Relaxed surfaces of MgSb2Se2S2 (C2/m)

Miller indices refer to the conventional cell with roughly a = 13.0 Å, b = 3.9 Å, c = 8.1 Å, beta = 106.0°. A slab's termination, or an adsorbate's site, needn't be the most stable one. Unless it was free, the lattice is the bulk crystal's, which may come from another functional.

A (001) slab (2 Mg, 4 S, 4 Sb and 4 Se atoms), relaxed in r2SCAN:
14
Lattice="3.8683 0 0 -1.9341 6.3545 0 0 0 27.508" pbc="T T F"
Se 1.934 5.488 7.158
Sb 0 3.8 7.909
S 1.934 1.724 9.314
Mg 0 0.02 9.736
S 0 4.657 10.194
Sb 1.934 2.601 11.606
Se 0 0.893 12.345
Se 1.934 3.381 15.163
Sb 0 1.673 15.902
S 0 5.971 17.314
Mg 1.934 4.254 17.772
S 0 2.55 18.194
Sb 1.934 0.474 19.599
Se 1.934 5.14 20.35

A (101) slab (4 Mg, 8 S, 8 Sb and 8 Se atoms), relaxed in r2SCAN:
28
Lattice="3.8683 0 0 0 16.8168 0 0 0 29.1203" pbc="T T F"
Sb 0 9.987 7.225
Se 1.934 11.793 7.26
S 0 9.487 9.536
Mg 1.934 11.154 10.052
Sb 1.934 15.406 10.185
Se 0 0.434 10.32
S 0 12.906 10.434
S 1.934 15.088 12.597
Se 1.934 10.761 12.739
Sb 0 12.619 12.872
Mg 0 0.006 13.02
Sb 0 4.258 13.254
Se 1.934 6.094 13.416
S 1.934 1.714 13.46
S 0 3.874 15.66
Se 0 16.311 15.705
Sb 1.934 1.33 15.866
Mg 1.934 5.583 16.1
Sb 1.934 9.786 16.248
Se 0 11.644 16.381
S 0 7.317 16.523
S 1.934 9.5 18.686
Se 1.934 5.155 18.8
Sb 0 7 18.935
Mg 0 11.251 19.068
S 1.934 12.919 19.584
Se 0 10.612 21.86
Sb 1.934 12.419 21.895

A (10-1) slab (4 Mg, 8 S, 8 Sb and 8 Se atoms), relaxed in r2SCAN:
28
Lattice="3.8683 0 0 0 13.3051 0 0 0 28.8526" pbc="T T F"
Se 0 10.927 7.092
S 1.934 1.064 7.236
Mg 0 13.229 8.513
Sb 1.934 3.001 8.613
Sb 1.934 10.079 8.731
S 1.934 12.159 10.001
Se 0 2.212 10.248
Se 1.934 5.937 10.99
S 0 9.302 11.123
Sb 0 11.405 12.38
Mg 1.934 8.23 12.501
Sb 0 5.04 12.62
S 0 7.132 13.898
Se 1.934 10.515 14.018
Se 0 0.868 14.835
S 1.934 4.25 14.955
Sb 1.934 6.342 16.233
Mg 0 3.152 16.352
Sb 1.934 13.282 16.472
S 1.934 2.08 17.73
Se 0 5.445 17.863
Se 1.934 9.17 18.604
S 0 12.528 18.851
Sb 0 1.303 20.122
Sb 0 8.381 20.239
Mg 1.934 11.459 20.34
S 0 10.318 21.617
Se 1.934 0.455 21.761
